Relaxed structures from a DFT study of the asymmetric 91° grain boundary (9 -1 2)/(0 1 -5) in C11b MoSi2

They can include metastable forms and reference structures, such as a clean host or a free molecule. Learned potentials proposed many of the starting structures, and made any amorphous part.

A form of the boundary (91 Mo and 182 Si atoms), relaxed in r2SCAN:
273
Lattice="10.113 0 -0.0002 -4.0595 11.2669 -0.0046 2.988 -1.9371 32.8269" pbc="T T T"
Mo 0 0 0
Si -0.002 10.462 0.112
Si 4.02 9.618 0.229
Mo -2.04 8.821 0.358
Si 2.027 8.007 0.471
Si 6.041 7.17 0.586
Mo -0.008 6.368 0.717
Si 4.052 5.549 0.814
Si 8.076 4.713 0.935
Mo 2.023 3.905 1.069
Si 6.078 3.099 1.172
Si -0.009 2.255 1.301
Mo 4.038 1.464 1.444
Si 8.103 0.641 1.515
Si -2.055 11.084 1.639
Mo 2.006 10.261 1.728
Si 6.066 9.456 1.875
Si -0.019 8.639 1.99
Mo 4.037 7.806 2.094
Si -2.033 7.013 2.222
Si 2.009 6.171 2.345
Mo 6.065 5.358 2.454
Si 0.011 4.541 2.575
Si 4.034 3.704 2.711
Mo 8.093 2.899 2.77
Si 6.066 1.252 3.049
Si 2.021 2.09 2.959
Mo 10.129 0.442 3.186
Si -0.024 10.932 3.277
Si 4.024 10.072 3.377
Mo -2.033 9.285 3.511
Si 2.036 8.438 3.689
Si 6.015 7.663 3.79
Si 4.067 5.992 3.948
Mo 0.007 6.818 3.868
Si 8.098 5.169 4.088
Mo 2.014 4.343 4.246
Si 6.092 3.549 4.361
Si -0.039 2.718 4.477
Si 8.117 1.086 4.644
Mo 4.046 1.93 4.705
Mo 1.975 10.731 4.809
Si 2.005 0.282 4.893
Si -0.043 9.096 5.087
Si 6.089 9.845 5.138
Si -2.05 7.48 5.238
Mo 4.011 8.241 5.212
Si 1.983 6.599 5.519
Mo 6.083 5.797 5.563
Si -0.073 5.015 5.728
Mo 8.081 3.346 5.811
Si 4.051 4.26 5.761
Si 1.839 2.563 6.082
Si 6.199 1.543 6.164
Si 3.951 10.495 6.287
Mo 10.03 0.84 6.382
Si 4.125 -0.069 6.542
Mo -1.982 9.776 6.695
Si 4.134 6.495 6.911
Si 4.029 2.298 7.373
Mo 2.265 4.71 7.456
Si 6.501 4.378 7.579
Si 7.927 7.265 7.564
Si 0.242 8.891 7.694
Si 3.579 8.645 7.973
Mo 2.083 10.692 7.99
Mo 7.592 2.167 8.147
Mo -1.088 4.972 8.054
Si 0.755 6.646 8.059
Si -0.047 2.635 8.261
Si 8.653 -0.054 8.479
Si 1.065 0.12 8.644
Si 5.698 8.698 8.922
Si 2.381 2.925 9.095
Si 3.932 5.861 9.098
Mo 3.511 0.65 9.304
Mo 4.939 3.489 9.398
Mo 6.487 6.261 9.362
Mo -1.983 9.042 9.402
Si 6.009 1.147 9.827
Si 7.509 3.929 9.889
Si -1.091 6.706 9.891
Si 0.52 9.71 9.887
Si 0.01 4.365 10.287
Si 1.536 7.135 10.337
Si 3.045 10.047 10.296
Si 8.603 1.61 10.365
Mo 0.975 1.994 10.807
Mo 2.504 4.802 10.836
Mo 4.035 7.686 10.787
Mo 5.581 10.477 10.772
Si 2.021 -0.346 11.192
Si 3.5 2.428 11.248
Si 6.546 8.106 11.233
Si 5.017 5.306 11.271
Si 4.539 0.136 11.732
Si 6.03 2.926 11.746
Si 7.557 5.739 11.738
Si -1.019 8.555 11.723
Mo 7.052 0.576 12.206
Mo 8.56 3.397 12.227
Mo -0.028 6.2 12.198
Mo 1.497 9.018 12.155
Si 2.505 6.657 12.644
Si 4.02 9.502 12.638
Si 9.572 1.017 12.657
Si 0.962 3.817 12.656
Si 1.995 1.462 13.144
Si 3.501 4.283 13.147
Si 5.027 7.123 13.135
Si 6.56 9.927 13.134
Mo 4.522 1.926 13.603
Mo 6.032 4.75 13.601
Mo 7.556 7.563 13.597
Mo -1.031 10.381 13.596
Si -0.032 8.022 14.043
Si 5.54 -0.431 14.051
Si 7.046 2.39 14.064
Si 8.562 5.211 14.062
Si 0.992 5.65 14.547
Si 2.508 8.472 14.542
Si 8.071 0.023 14.555
Si 9.582 2.836 14.56
Mo 10.594 0.474 15.014
Mo 1.993 3.287 15.014
Mo 3.512 6.115 15.009
Mo 5.026 8.934 15.001
Si 3 0.93 15.463
Si 4.513 3.752 15.464
Si 6.032 6.575 15.458
Si 7.548 9.387 15.456
Si 5.539 1.382 15.964
Si 7.053 4.202 15.964
Si 8.572 7.021 15.954
Si -0.029 9.833 15.952
Mo 8.059 1.839 16.423
Mo 9.577 4.658 16.413
Mo 0.982 7.477 16.403
Mo 2.491 10.292 16.409
Si 9.07 -0.517 16.874
Si 0.469 2.295 16.873
Si 1.988 5.114 16.863
Si 3.502 7.934 16.862
Si 1.493 -0.071 17.371
Si 3.009 2.742 17.368
Si 4.528 5.564 17.363
Si 6.041 8.386 17.363
Mo 4.015 0.382 17.825
Mo 5.529 3.202 17.818
Mo 7.048 6.029 17.812
Mo -1.553 8.843 17.813
Si 6.533 0.844 18.284
Si 8.049 3.667 18.28
Si -0.542 6.481 18.266
Si 0.97 9.293 18.271
Si 9.072 1.294 18.784
Si 0.479 4.106 18.764
Si 1.995 6.926 18.762
Si 3.501 9.747 18.775
Mo 10.072 -1.064 19.23
Mo 1.485 1.753 19.229
Mo 3.009 4.566 19.225
Mo 4.519 7.39 19.223
Si 2.481 -0.611 19.692
Si 4.014 2.193 19.691
Si 5.54 5.033 19.679
Si 7.046 7.854 19.682
Si 5.021 -0.186 20.188
Si 6.536 2.66 20.182
Si 8.079 5.499 20.17
Si -0.532 8.299 20.169
Mo 9.069 3.117 20.628
Mo 0.481 5.919 20.599
Mo 1.989 8.741 20.62
Mo 7.544 0.299 20.671
Si 10.06 0.761 21.104
Si 1.484 3.578 21.088
Si 3.011 6.391 21.08
Si 4.502 9.18 21.095
Si 2.495 1.21 21.593
Si 4.024 4.01 21.555
Si 5.541 6.888 21.578
Si 7.02 9.663 21.634
Mo 5.006 1.63 22.039
Mo 6.537 4.514 21.99
Mo 8.066 7.322 22.019
Mo 3.459 -1.161 22.054
Si 5.996 -0.73 22.53
Si 7.505 2.182 22.49
Si 9.031 4.951 22.539
Si 0.438 7.707 22.462
Si 8.52 -0.394 22.939
Si 10.132 2.61 22.935
Si 1.532 5.388 22.937
Si 3.032 8.169 22.999
Mo 11.024 0.274 23.425
Mo 4.102 5.827 23.428
Mo 2.554 3.055 23.464
Mo 5.53 8.666 23.522
Si 5.109 3.455 23.728
Si 6.66 6.392 23.731
Si 3.343 0.619 23.904
Si 7.976 9.196 24.183
Si 0.388 9.37 24.347
Si 9.088 6.681 24.565
Mo 1.449 7.149 24.68
Mo 6.958 -1.376 24.836
Si 8.286 2.67 24.767
Mo 10.129 4.344 24.773
Si 5.462 0.671 24.853
Si 8.799 0.425 25.132
Si 2.54 4.939 25.247
Si 1.114 2.051 25.262
Mo 6.776 4.606 25.37
Si 5.012 7.019 25.453
Si 4.907 2.821 25.915
Mo 11.023 -0.46 26.131
Si 4.916 9.386 26.284
Mo -0.989 8.476 26.444
Si 5.09 -1.179 26.539
Si 7.202 6.753 26.744
Si 2.842 7.773 26.662
Mo 0.96 5.971 27.015
Si 9.114 4.302 27.098
Si 4.989 5.056 27.065
Si 7.058 2.718 27.307
Mo 2.958 3.519 27.264
Mo 5.03 1.075 27.615
Si 11.091 1.836 27.588
Si 2.952 -0.529 27.688
Si 9.084 0.22 27.739
Si 7.036 9.034 27.933
Mo 7.066 -1.414 28.017
Mo 4.995 7.387 28.121
Si 0.924 8.23 28.182
Si 9.08 6.598 28.35
Si 2.949 5.768 28.466
Mo 7.027 4.973 28.58
Si 0.943 4.148 28.738
Si 4.974 3.324 28.878
Si 3.026 1.653 29.036
Mo 9.034 2.498 28.958
Si 7.004 0.879 29.137
Mo 11.074 0.031 29.316
Si 5.017 -0.756 29.45
Si 9.065 -1.615 29.55
Mo -1.088 8.874 29.64
Si 2.975 8.064 29.777
Si 7.02 7.226 29.867
Si 5.007 5.612 30.115
Mo 0.948 6.417 30.056
Si 9.03 4.776 30.252
Mo 2.976 3.958 30.372
Si 7.032 3.145 30.481
Si 11.074 2.304 30.604
Mo 5.004 1.51 30.732
Si 9.06 0.678 30.836
Si 2.975 -0.14 30.951
Mo 7.035 -0.945 31.098
Si 11.096 -1.768 31.187
Si 0.938 8.675 31.311
Mo 5.003 7.852 31.382
Si 9.05 7.061 31.525
Si 2.963 6.217 31.654
Mo 7.018 5.411 31.757
Si 0.965 4.604 31.891
Si 4.989 3.768 32.012
Mo 9.049 2.948 32.109
Si 3 2.146 32.24
Si 7.014 1.309 32.355
Mo 11.081 0.495 32.468
Si 5.021 -0.302 32.597
Si 9.043 -1.145 32.714

A form of the boundary (96 Mo and 192 Si atoms), relaxed in r2SCAN:
288
Lattice="10.113 0 0.0107 -4.0595 11.2669 -0.0039 1.9601 -2.9922 34.472" pbc="T T T"
Si -2.051 10.85 0.062
Mo 2.011 10.043 0.183
Si 6.067 9.235 0.304
Si -0.023 8.397 0.423
Mo 4.035 7.593 0.541
Si -2.019 6.781 0.651
Si 2.003 5.949 0.762
Mo 6.06 5.138 0.872
Si 0.005 4.329 0.985
Si 4.035 3.486 1.11
Mo 8.09 2.679 1.202
Si 2.031 1.867 1.337
Si 6.056 1.032 1.463
Mo 0 0.221 1.589
Si -0.001 10.681 1.707
Si 4.024 9.845 1.839
Mo -2.04 9.046 1.982
Si 2.026 8.236 2.065
Si 6.045 7.396 2.19
Mo -0.01 6.594 2.291
Si 4.054 5.788 2.405
Si 8.068 4.953 2.515
Mo 2.021 4.14 2.621
Si 6.085 3.321 2.746
Si -0.024 2.482 2.848
Mo 4.044 1.664 2.953
Si 8.094 0.859 3.104
Si 2.013 0.018 3.236
Mo 2.01 10.481 3.328
Si 6.056 9.675 3.501
Si -0.023 8.852 3.608
Mo 4.038 8.045 3.739
Si -2.025 7.253 3.837
Si 2.007 6.426 3.933
Mo 6.06 5.598 4.025
Si 0.01 4.777 4.121
Si 4.057 3.967 4.239
Mo 8.104 3.127 4.338
Si 2.035 2.319 4.433
Si 6.057 1.483 4.622
Mo -0.008 0.65 4.756
Si 4.063 -0.156 4.904
Si 3.977 10.295 5.053
Si 2.024 8.716 5.279
Mo -2.036 9.496 5.271
Si 6.037 7.848 5.44
Mo -0.006 7.041 5.465
Si 8.058 5.447 5.639
Si 4.065 6.223 5.641
Mo 2.044 4.596 5.736
Si 0.054 2.907 5.949
Si 6.075 3.688 5.872
Mo 3.979 2.15 5.977
Si 2.025 0.585 6.263
Si 8.044 1.246 6.279
Mo 6.019 -0.283 6.423
Si 5.869 10.178 6.64
Si 0.093 9.204 6.844
Si 1.99 6.848 6.993
Mo 4.002 8.47 6.985
Mo 6.107 5.952 7.145
Si 0.019 5.135 7.201
Si -2.033 7.65 7.201
Mo 8.225 3.533 7.286
Si 4.014 4.286 7.421
Si 2.044 2.769 7.463
Mo 0.196 1.058 7.921
Si -2.151 10.098 8.083
Si 4.571 1.067 8.224
Si 6.158 3.884 8.559
Si 8.099 5.578 8.628
Mo 0.026 7.224 8.734
Mo 7.062 1.53 8.838
Si 5.603 7.785 8.827
Mo 1.524 9.987 8.831
Si 4.04 10.44 8.948
Si 2.685 7.772 9.182
Si 1.411 5.189 9.269
Si 9.167 2.709 9.441
Si 3.751 5.372 9.71
Si 2.047 2.548 9.766
Si 10.428 -0.461 9.856
Mo 2.972 0.15 10.119
Mo 4.542 2.965 10.223
Mo -2.532 8.619 10.209
Mo 6.147 5.751 10.29
Si 5.515 0.54 10.618
Si -0.045 9.073 10.587
Si -1.499 6.393 10.742
Si 7.007 3.361 10.796
Si 8.058 0.967 11.117
Si 2.584 9.474 11.098
Si 1.011 6.743 11.153
Si -0.487 3.935 11.285
Mo 0.476 1.506 11.538
Mo 2.029 4.32 11.574
Mo 3.528 7.107 11.638
Mo 5.018 9.948 11.671
Si 1.5 -0.877 12.03
Si 3.011 1.929 12.04
Si 6.022 7.627 12.027
Si 4.561 4.781 12.076
Si 4.031 -0.421 12.514
Si 5.533 2.381 12.561
Si 7.078 5.247 12.59
Si -1.54 8.088 12.571
Mo 6.541 0.046 13.033
Mo 8.077 2.854 13.044
Mo -0.508 5.7 13.017
Mo 0.981 8.508 13.01
Si 9.07 0.468 13.454
Si 0.496 3.302 13.467
Si 2.038 6.168 13.456
Si 3.501 8.938 13.468
Si 1.491 0.948 13.944
Si 3.025 3.774 13.962
Si 4.554 6.59 13.956
Si 6.042 9.4 13.957
Mo 4.011 1.405 14.407
Mo 5.544 4.215 14.437
Mo 7.069 7.05 14.436
Mo -1.544 9.874 14.416
Si 5.037 -0.95 14.869
Si 6.544 1.854 14.882
Si 8.063 4.687 14.89
Si -0.526 7.523 14.883
Si 7.575 -0.504 15.368
Si 9.09 2.309 15.374
Si 0.5 5.139 15.372
Si 2.004 7.953 15.37
Mo 10.1 -0.04 15.825
Mo 1.498 2.775 15.816
Mo 3.016 5.59 15.828
Mo 4.529 8.404 15.84
Si 2.503 0.414 16.28
Si 4.022 3.23 16.282
Si 5.538 6.05 16.286
Si 7.046 8.868 16.284
Si 5.039 0.86 16.779
Si 6.558 3.675 16.785
Si 8.079 6.503 16.781
Si -0.527 9.321 16.782
Mo 6.055 -1.495 17.235
Mo 7.564 1.316 17.237
Mo -1.031 4.138 17.235
Mo 0.486 6.96 17.233
Si 8.577 -1.045 17.688
Si -0.029 1.773 17.689
Si 1.492 4.601 17.685
Si 3.011 7.416 17.691
Si 1.004 -0.592 18.186
Si 2.513 2.226 18.184
Si 4.028 5.046 18.188
Si 5.547 7.862 18.19
Mo 3.521 -0.128 18.63
Mo 5.034 2.686 18.642
Mo -2.05 8.316 18.645
Mo 6.552 5.501 18.654
Si 6.046 0.323 19.1
Si 7.55 3.137 19.098
Si -1.04 5.967 19.096
Si 0.476 8.78 19.102
Si 8.576 0.753 19.587
Si -0.013 3.589 19.58
Si 1.506 6.422 19.588
Si 3.013 9.226 19.601
Mo 0.981 1.226 20.034
Mo 2.506 4.061 20.033
Mo 9.595 -1.598 20.054
Mo 4.039 6.871 20.063
Si 2.008 -1.124 20.513
Si 3.496 1.686 20.514
Si 5.025 4.502 20.508
Si 6.56 7.328 20.526
Si 4.549 -0.662 21.002
Si 6.012 2.109 21.014
Si 7.554 4.974 21.003
Si -1.02 7.808 21.016
Mo -0.027 5.422 21.426
Mo 1.509 8.23 21.437
Mo 7.069 -0.232 21.46
Mo 8.558 2.576 21.453
Si 9.59 0.188 21.899
Si 0.972 3.029 21.88
Si 2.517 5.895 21.909
Si 4.02 8.697 21.956
Si 2.028 0.649 22.443
Si 3.489 3.495 22.394
Si 5.039 6.347 22.43
Si 6.55 9.153 22.44
Mo 3.033 -1.672 22.799
Mo 4.522 1.169 22.832
Mo 6.021 3.956 22.896
Mo 7.574 6.77 22.932
Si 8.537 4.341 23.185
Si 7.039 1.533 23.317
Si 5.466 -1.198 23.372
Si -0.008 7.309 23.353
Si 9.549 1.883 23.728
Si 1.043 4.915 23.674
Si 8.095 -0.797 23.883
Si 2.535 7.736 23.852
Mo 1.903 2.525 24.18
Mo 3.508 5.311 24.247
Mo 10.582 -0.343 24.261
Mo 5.078 8.126 24.351
Si -2.378 8.737 24.614
Si 6.004 5.728 24.704
Si 4.299 2.904 24.76
Si -1.117 5.567 25.029
Si 6.639 3.087 25.201
Si 5.365 0.504 25.288
Si 4.01 -2.164 25.522
Mo 6.526 -1.711 25.639
Si 2.447 0.491 25.643
Mo 0.988 6.746 25.632
Mo 8.024 1.052 25.736
Si -0.049 2.698 25.842
Si 1.892 4.392 25.911
Si 3.479 7.209 26.246
Si 10.201 -1.822 26.387
Mo 7.854 7.218 26.549
Si 4.036 3.99 27.049
Si 6.007 5.507 27.007
Mo -0.174 4.743 27.184
Si 10.084 0.626 27.269
Mo 1.943 2.325 27.325
Si 8.031 3.141 27.269
Mo 4.048 -0.194 27.485
Si 6.06 1.428 27.477
Si 7.958 -0.928 27.626
Si 2.181 -1.902 27.83
Mo 2.031 8.559 28.047
Si 0.006 7.03 28.191
Si 6.025 7.691 28.207
Si 7.996 5.369 28.521
Mo 4.071 6.126 28.493
Si 1.975 4.588 28.598
Mo 6.006 3.68 28.734
Si 3.985 2.053 28.829
Si -0.008 2.829 28.831
Si 2.013 0.428 29.03
Mo 8.056 1.235 29.005
Mo 10.087 -1.22 29.199
Si 6.026 -0.44 29.192
Si 4.073 -2.019 29.417
Si 3.987 8.432 29.566
Mo 8.058 7.626 29.714
Si 1.993 6.793 29.848
Si 6.015 5.957 30.037
Mo -0.054 5.15 30.132
Si 3.993 4.309 30.231
Si 8.04 3.499 30.349
Mo 1.99 2.678 30.445
Si 6.043 1.85 30.537
Si 10.075 1.023 30.633
Mo 4.012 0.231 30.731
Si 8.073 -0.576 30.862
Si 1.994 -1.399 30.969
Mo 6.04 -2.205 31.142
Si 6.037 8.258 31.234
Si -0.044 7.417 31.366
Mo 4.006 6.612 31.517
Si 8.074 5.794 31.622
Si 1.965 4.955 31.724
Mo 6.03 4.136 31.849
Si -0.018 3.323 31.955
Si 3.996 2.488 32.065
Mo 8.06 1.682 32.179
Si 2.005 0.88 32.28
Si 6.024 0.04 32.405
Mo 10.09 -0.77 32.488
Si 4.026 -1.569 32.631
Si 8.051 -2.405 32.763
Mo 8.05 8.055 32.881
Si 1.994 7.244 33.007
Si 6.019 6.409 33.133
Mo -0.04 5.597 33.268
Si 4.015 4.79 33.36
Si 8.045 3.947 33.485
Mo 1.99 3.138 33.598
Si 6.047 2.327 33.708
Si 10.069 1.495 33.819
Mo 4.016 0.683 33.929
Si 8.074 -0.121 34.047
Si 1.983 -0.959 34.166
Mo 6.039 -1.767 34.287
Si 10.101 -2.574 34.408

A form of the boundary (88 Mo and 176 Si atoms), relaxed in r2SCAN:
264
Lattice="10.113 0 -0.0014 -4.0595 11.2669 -0.0109 2.215 2.9899 31.9196" pbc="T T T"
Si -2.051 10.85 0.056
Mo 2.007 10.045 0.181
Si 6.063 9.241 0.28
Si -0.032 8.399 0.401
Mo 4.03 7.595 0.506
Si -2.024 6.782 0.636
Si 2.001 5.942 0.759
Mo 6.064 5.136 0.884
Si 0.01 4.317 1
Si 4.035 3.484 1.125
Mo 8.095 2.676 1.245
Si 2.036 1.865 1.364
Si 6.059 1.034 1.478
Mo 10.11 0.23 1.608
Si -0.007 10.689 1.697
Si 4.021 9.858 1.816
Mo -2.044 9.043 1.906
Si 2.018 8.241 2.034
Si 6.041 7.421 2.148
Mo -0.007 6.579 2.281
Si 4.046 5.78 2.384
Si 8.086 4.921 2.524
Mo 2.018 4.133 2.644
Si 6.091 3.3 2.768
Si -0.01 2.472 2.908
Mo 4.049 1.67 2.962
Si 8.089 0.874 3.144
Mo 2.005 10.498 3.347
Si -2.043 11.293 3.254
Si 6.064 9.694 3.505
Mo 4.027 8.051 3.631
Si -0.049 8.876 3.551
Si -2.034 7.217 3.756
Si 2.001 6.424 3.896
Mo 6.079 5.592 4.012
Si 0.026 4.725 4.18
Si 4.055 3.949 4.265
Mo 8.088 3.116 4.431
Si 2.032 2.32 4.546
Si 6.054 1.485 4.706
Mo 10.111 0.687 4.836
Si 0 11.136 4.901
Mo -2.003 9.428 5.044
Si 4.031 10.312 5.023
Si 1.997 8.703 5.189
Si 6.037 7.85 5.295
Si 4.067 6.233 5.422
Mo -0.053 7.011 5.396
Si 8.009 5.385 5.681
Mo 2.039 4.638 5.762
Si 6.025 3.791 5.904
Mo 4.029 2.161 6.008
Si 0.039 2.893 6.122
Si 8.002 1.359 6.351
Si -2.03 11.618 6.413
Si -0.05 9.245 6.615
Mo 1.98 10.916 6.558
Mo 3.995 8.442 6.677
Si 0.01 5.179 7.029
Si -1.967 7.623 6.984
Si 1.885 6.997 7.06
Si 5.735 10.681 7.111
Mo 8.275 3.601 7.652
Si 2.524 3.244 7.802
Si 4.303 6.238 7.877
Si 5.999 8.48 7.997
Mo 5.093 3.885 8.249
Mo -2.005 9.725 8.213
Mo 3.617 1.059 8.338
Si 6.978 5.638 8.26
Si 6.15 1.507 8.479
Si 3.367 10.162 8.617
Si 0.629 10.1 8.696
Si 8.691 1.767 9.233
Si -0.067 4.806 9.326
Si 1.59 7.611 9.27
Mo 2.585 5.193 9.515
Mo 1.033 2.44 9.698
Mo 4.192 7.999 9.713
Mo 5.609 10.838 9.721
Si 3.582 2.836 10.106
Si -2.023 11.39 10.115
Si 5.087 5.63 10.162
Si 6.68 8.629 10.214
Si -0.904 8.855 10.437
Si 6.217 3.277 10.474
Si 7.791 6.084 10.523
Si 0.632 11.772 10.572
Mo 1.607 9.384 11.014
Mo 3.093 12.211 11.046
Mo 8.675 3.711 11.059
Mo 0.12 6.561 11.083
Si 9.668 1.37 11.519
Si 1.103 4.19 11.484
Si 2.629 7.025 11.497
Si 4.105 9.866 11.484
Si 2.098 1.857 11.987
Si 3.617 4.648 11.973
Si 5.156 7.481 11.991
Si 6.656 10.323 12.018
Mo 6.158 5.118 12.419
Mo 7.682 7.914 12.422
Mo -0.936 10.754 12.437
Mo 4.634 2.315 12.452
Si 7.146 2.726 12.885
Si 8.672 5.549 12.899
Si 0.095 8.42 12.872
Si 1.587 11.208 12.889
Si 9.691 3.205 13.391
Si 1.097 6.026 13.389
Si 2.617 8.839 13.386
Si 4.115 11.653 13.397
Mo 2.109 3.668 13.85
Mo 3.629 6.467 13.852
Mo 5.138 9.293 13.868
Mo 6.652 12.114 13.869
Si 4.643 4.119 14.3
Si 6.153 6.934 14.3
Si 7.665 9.749 14.302
Si -0.935 12.565 14.299
Si 5.658 1.753 14.798
Si 7.177 4.559 14.793
Si 8.697 7.38 14.794
Si 0.086 10.201 14.793
Mo 8.18 2.205 15.263
Mo 9.696 5.023 15.262
Mo 1.096 7.844 15.263
Mo 2.607 10.652 15.263
Si 10.705 2.663 15.715
Si 2.105 5.483 15.714
Si 3.617 8.296 15.716
Si 5.13 11.113 15.72
Si 3.134 3.111 16.202
Si 4.647 5.928 16.207
Si 6.158 8.742 16.209
Si -2.441 11.561 16.208
Mo 5.657 3.572 16.66
Mo 7.167 6.38 16.66
Mo -1.432 9.201 16.661
Mo 0.084 12.019 16.66
Si 8.178 4.023 17.13
Si -0.433 6.844 17.129
Si 1.087 9.665 17.129
Si 2.606 12.472 17.125
Si 9.199 1.659 17.624
Si 0.599 4.475 17.621
Si 2.111 7.29 17.623
Si 3.621 10.105 17.623
Mo 1.612 2.11 18.054
Mo 3.126 4.931 18.055
Mo 4.635 7.757 18.071
Mo 6.155 10.557 18.073
Si 4.148 2.572 18.526
Si 5.646 5.386 18.537
Si 7.167 8.199 18.534
Si -1.427 11.019 18.532
Si 6.677 3.016 19.034
Si -0.409 8.675 19.024
Si 1.118 11.498 19.038
Si 8.169 5.805 19.051
Mo 9.2 3.47 19.486
Mo 0.582 6.311 19.5
Mo 2.106 9.107 19.504
Mo 3.63 11.909 19.47
Si 1.608 3.901 19.905
Si 3.108 6.743 19.931
Si 4.647 9.576 19.95
Si 6.166 12.367 19.936
Si 4.159 4.358 20.439
Si 5.635 7.199 20.426
Si 7.161 10.035 20.439
Si -1.404 12.854 20.404
Mo 8.144 7.663 20.84
Mo 5.171 2.014 20.877
Mo 6.657 4.84 20.909
Mo -0.411 10.513 20.863
Si 7.632 2.452 21.351
Si 0.473 8.14 21.399
Si 2.047 10.947 21.449
Si 9.168 5.369 21.486
Si 1.584 5.595 21.709
Si 10.287 2.834 21.808
Si 3.177 8.594 21.761
Si 4.681 11.388 21.817
Mo 2.655 3.386 22.202
Mo 4.072 6.225 22.21
Mo 7.231 11.784 22.225
Mo 5.678 9.031 22.408
Si 8.331 9.418 22.597
Si 6.674 6.613 22.653
Si -0.427 12.458 22.69
Si 7.635 4.124 23.227
Si 4.897 4.062 23.306
Si 2.114 12.717 23.444
Mo 4.647 13.165 23.585
Mo 10.269 4.499 23.71
Si 1.286 8.586 23.663
Mo 3.171 10.339 23.674
Si 2.265 5.745 23.926
Si 3.961 7.986 24.046
Si 5.74 10.98 24.121
Mo -0.011 10.623 24.271
Si 2.529 3.543 24.812
Si 10.231 6.601 24.939
Si 6.379 7.227 24.863
Si 8.253 9.046 24.894
Mo 4.269 5.782 25.246
Si 8.314 4.979 25.308
Mo 6.284 3.308 25.365
Si 10.294 2.606 25.51
Si 0.262 12.865 25.572
Si 8.225 11.331 25.8
Mo 4.235 12.063 25.914
Si 2.239 10.433 26.019
Si 0.255 8.839 26.242
Mo 6.225 9.586 26.16
Mo 8.317 7.213 26.527
Si 4.197 7.991 26.501
Si 2.227 6.374 26.628
Si 6.266 5.522 26.734
Si 4.233 3.912 26.899
Mo 10.267 4.796 26.879
Si 8.264 3.088 27.022
Mo -1.847 13.537 27.087
Si 2.209 12.739 27.217
Si 6.232 11.904 27.377
Mo 0.176 11.109 27.492
Si 8.238 9.499 27.743
Si 4.209 10.275 27.658
Mo 2.185 8.632 27.91
Si 6.262 7.8 28.027
Si 10.298 7.007 28.167
Mo 4.237 6.173 28.292
Si 2.2 4.53 28.418
Si 8.313 5.348 28.372
Mo 6.259 3.726 28.575
Si 10.306 2.931 28.668
Si 0.175 13.351 28.779
Si 8.274 11.752 29.015
Mo 4.215 12.555 28.961
Si 2.173 10.924 29.155
Mo 6.246 10.092 29.279
Si 0.178 9.303 29.399
Si 4.218 8.444 29.538
Mo 8.271 7.645 29.642
Si 2.223 6.803 29.775
Si 6.246 5.983 29.889
Mo 10.308 5.181 30.016
Si 4.243 4.366 30.107
Si 8.271 3.535 30.226
Mo -1.846 13.994 30.315
Si 2.205 13.19 30.445
Si 6.227 12.359 30.559
Mo 0.169 11.548 30.678
Si 4.229 10.74 30.798
Si 8.254 9.907 30.923
Mo 2.2 9.088 31.039
Si 6.263 8.282 31.163
Si 10.288 7.442 31.287
Mo 4.234 6.629 31.417
Si 8.296 5.825 31.522
Si 2.201 4.983 31.643
Mo 6.257 4.18 31.742
Si 10.315 3.375 31.867
